Relaxed surfaces of Ti3TlN (Pm-3m)

Miller indices refer to the conventional cell with roughly a = 4.2 Å. A slab's termination, or an adsorbate's site, needn't be the most stable one. Unless it was free, the lattice is the bulk crystal's, which may come from another functional.

A (100) slab (4 N, 12 Ti and 4 Tl atoms), relaxed in PBEsol with the first 10 atoms held:
20
Lattice="4.1579 0 0 0 4.1579 0 0 0 29.2528" pbc="T T F"
Tl 0 0 11.508
Ti 2.079 2.079 11.508
Ti 2.079 0 13.587
Ti 0 2.079 13.587
N 2.079 2.079 13.587
Tl 0 0 15.666
Ti 2.079 2.079 15.666
Ti 2.079 0 17.745
Ti 0 2.079 17.745
N 2.079 2.079 17.745
Tl 0 0 7.211
Ti 2.079 2.079 7.414
Ti 2.079 0 9.442
Ti 0 2.079 9.442
N 2.079 2.079 9.428
Tl 0 0 19.806
Ti 2.079 2.079 19.819
Ti 2.079 0 21.775
Ti 0 2.079 21.775
N 2.079 2.079 22.027

A (111) slab (6 N, 18 Ti and 6 Tl atoms), relaxed in PBEsol with the first 10 atoms held:
30
Lattice="5.8802 0 0 2.9401 5.0924 0 0 0 27.9032" pbc="T T F"
N 2.94 1.697 12.151
Ti 1.47 0.849 13.351
Ti 4.41 0.849 13.351
Ti 2.94 3.395 13.351
Tl 5.88 3.395 13.351
N 0 0 14.552
Tl 2.94 1.697 15.752
Ti 5.88 1.697 15.752
Ti 4.41 4.244 15.752
Ti 7.35 4.244 15.752
N 0 0 7.742
Tl 2.94 1.697 8.362
Ti 5.88 1.733 8.503
Ti 4.441 4.226 8.503
Ti 7.319 4.226 8.503
N 5.88 3.395 9.725
Tl 0 0 10.934
Ti 2.94 0.002 10.948
Ti 1.472 2.545 10.948
Ti 4.408 2.545 10.948
N 5.88 3.395 16.948
Tl 0 0 18.156
Ti 4.422 2.553 18.157
Ti 7.338 2.553 18.157
Ti 5.88 5.078 18.157
N 2.94 1.697 19.324
Ti 1.501 0.867 20.462
Ti 4.379 0.867 20.462
Ti 2.94 3.359 20.462
Tl 5.88 3.395 20.943

A (110) slab (10 N, 30 Ti and 10 Tl atoms), relaxed in PBEsol:
50
Lattice="5.8802 0 0 0 8.3159 0 0 0 29.4005" pbc="T T F"
Ti 1.563 6.237 7.566
Ti 4.317 6.237 7.566
Tl 0 0.073 8.614
Tl 0 4.085 8.614
Ti 2.94 0.102 8.799
Ti 2.94 4.056 8.799
N 2.94 2.079 8.892
N 2.94 6.237 8.945
Ti 1.417 2.079 10.22
Ti 4.463 2.079 10.22
Ti 1.451 6.237 10.326
Ti 4.429 6.237 10.326
Tl 2.94 0.023 11.735
N 0 2.079 11.731
Tl 2.94 4.135 11.735
Ti 0 0 11.759
Ti 0 4.158 11.759
N 0 6.237 11.785
Ti 1.461 2.079 13.232
Ti 4.419 2.079 13.232
Ti 1.475 6.237 13.232
Ti 4.405 6.237 13.232
Tl 0 0 14.7
Ti 2.94 0 14.7
N 2.94 2.079 14.695
Tl 0 4.158 14.7
Ti 2.94 4.158 14.7
N 2.94 6.237 14.706
Ti 1.475 2.079 16.169
Ti 4.405 2.079 16.169
Ti 1.461 6.237 16.169
Ti 4.419 6.237 16.169
Ti 0 0 17.642
N 0 2.079 17.616
Ti 0 4.158 17.642
Tl 2.94 4.181 17.666
N 0 6.237 17.669
Tl 2.94 8.293 17.666
Ti 1.451 2.079 19.075
Ti 4.429 2.079 19.075
Ti 1.417 6.237 19.18
Ti 4.463 6.237 19.18
N 2.94 2.079 20.456
N 2.94 6.237 20.509
Ti 2.94 4.26 20.602
Ti 2.94 8.214 20.602
Tl 0 4.231 20.786
Tl 0 8.243 20.786
Ti 1.563 2.079 21.835
Ti 4.317 2.079 21.835

A (310) slab (16 N, 48 Ti and 16 Tl atoms), relaxed in PBEsol:
80
Lattice="8.3159 0 0 0 13.1486 0 0 0 25.2188" pbc="T T F"
Ti 2.079 4.344 7.531
Ti 2.079 11.096 7.635
N 2.079 2.501 7.932
Tl 4.174 9.241 7.918
Tl 8.299 9.241 7.918
N 6.237 2.448 7.997
Ti 4.249 2.56 8.166
Ti 8.224 2.56 8.166
Ti 2.079 0.644 8.663
Ti 2.079 7.353 8.713
Ti 6.237 7.372 8.726
Ti 6.237 0.682 8.923
Tl 4.177 5.325 9.088
Tl 8.297 5.325 9.088
N 6.237 11.844 9.277
Ti 4.197 11.866 9.313
Ti 8.277 11.866 9.313
N 2.079 11.852 9.42
Ti 6.237 3.403 9.89
Ti 6.237 9.906 9.905
Ti 2.079 3.188 9.976
Ti 2.079 9.885 10.077
N 2.079 7.896 10.646
N 6.237 7.947 10.634
Tl 0.006 1.283 10.711
Tl 4.152 1.283 10.711
Ti 4.161 7.885 10.652
Ti 8.312 7.885 10.652
Ti 2.079 5.905 11.23
Ti 6.237 5.939 11.232
Ti 6.237 12.436 11.37
Ti 2.079 12.504 11.376
Ti 4.159 3.978 11.846
Ti 8.315 3.978 11.846
N 2.079 3.945 11.908
N 6.237 3.945 11.874
Tl 4.167 10.533 11.966
Tl 8.307 10.533 11.966
Ti 2.079 1.976 12.629
Ti 6.237 1.969 12.59
Ti 2.079 8.534 12.61
Ti 6.237 8.559 12.609
N 2.079 0 13.345
N 6.237 0 13.311
Tl 0.009 6.56 13.253
Tl 4.149 6.56 13.253
Ti 0.001 13.115 13.373
Ti 4.157 13.115 13.373
Ti 6.237 4.589 13.842
Ti 2.079 4.657 13.849
Ti 2.079 11.155 13.987
Ti 6.237 11.188 13.989
Tl 4.164 2.661 14.507
Tl 8.31 2.661 14.507
N 2.079 9.146 14.585
Ti 0.004 9.208 14.567
Ti 4.154 9.208 14.567
N 6.237 9.197 14.573
Ti 6.237 7.208 15.142
Ti 6.237 0.757 15.243
Ti 2.079 0.542 15.329
Ti 2.079 7.187 15.314
N 6.237 5.241 15.798
Ti 0.039 5.227 15.905
N 2.079 5.249 15.942
Ti 4.119 5.227 15.905
Tl 0.019 11.769 16.131
Tl 4.139 11.769 16.131
Ti 2.079 3.263 16.296
Ti 2.079 9.721 16.492
Ti 6.237 9.74 16.506
Ti 6.237 3.3 16.556
Ti 0.092 1.384 17.053
Ti 4.066 1.384 17.053
N 2.079 1.497 17.221
N 6.237 1.444 17.287
Tl 0.016 7.852 17.301
Tl 4.142 7.852 17.301
Ti 6.237 5.998 17.584
Ti 6.237 12.75 17.688
